Relaxed crystal structures

SiC (F-43m), relaxed in HSE06:
{"group": "F-43m", "cell": {"a": 4.349}, "sites": [["Si", "4a", 0, 0, 0], ["C", "4c", 0.25, 0.25, 0.25]]}

GeSi7C8 (P-4m2), relaxed in HSE06:
{"group": "P-4m2", "cell": {"a": 6.189, "c": 4.373}, "sites": [["Ge", "1a", 0, 0, 0], ["Si", "1b", 0.5, 0.5, 0], ["Si", "2g", 0, 0.5, -0.002], ["Si", "4i", 0.252, 0.252, 0.5], ["C", "4j", 0.2574, 0, 0.2592], ["C", "4k", 0.2508, 0.5, 0.2476]]}

GeSi15C16 (P-42m), relaxed in HSE06:
{"group": "P-42m", "cell": {"a": 8.724, "c": 4.362}, "sites": [["Ge", "1a", 0, 0, 0], ["Si", "1d", 0.5, 0.5, 0], ["Si", "2e", 0.5, 0, 0], ["Si", "4n", 0.2513, 0.2513, 0.0009], ["Si", "4k", 0.2523, 0, 0.5], ["Si", "4j", 0.2503, 0.5, 0.5], ["C", "4n", 0.1294, 0.1294, 0.259], ["C", "4n", 0.3757, 0.3757, 0.2503], ["C", "8o", 0.3756, 0.1252, 0.7512]]}

AlSi7C7N (R3m), relaxed in HSE06:
{"group": "R3m", "cell": {"a": 6.158, "c": 15.077}, "sites": [["Al", "3a", 0, 0, 0.001], ["Si", "3a", 0, 0, 0.5022], ["Si", "9b", 0.4988, 0.5012, 0], ["Si", "9b", 0.8328, 0.1672, 0.1704], ["N", "3a", 0, 0, 0.1309], ["C", "3a", 0, 0, 0.6266], ["C", "9b", 0.4997, 0.5003, 0.1261], ["C", "9b", 0.172, 0.828, 0.9587]]}

Be2Si2C3 (I-4m2), relaxed in HSE06:
{"group": "I-4m2", "cell": {"a": 3.023, "c": 13.314}, "sites": [["Be", "2a", 0, 0, 0], ["Be", "2b", 0, 0, 0.5], ["Si", "4e", 0, 0, 0.3321], ["C", "4f", 0, 0.5, 0.0801], ["C", "2d", 0, 0.5, 0.75]]}
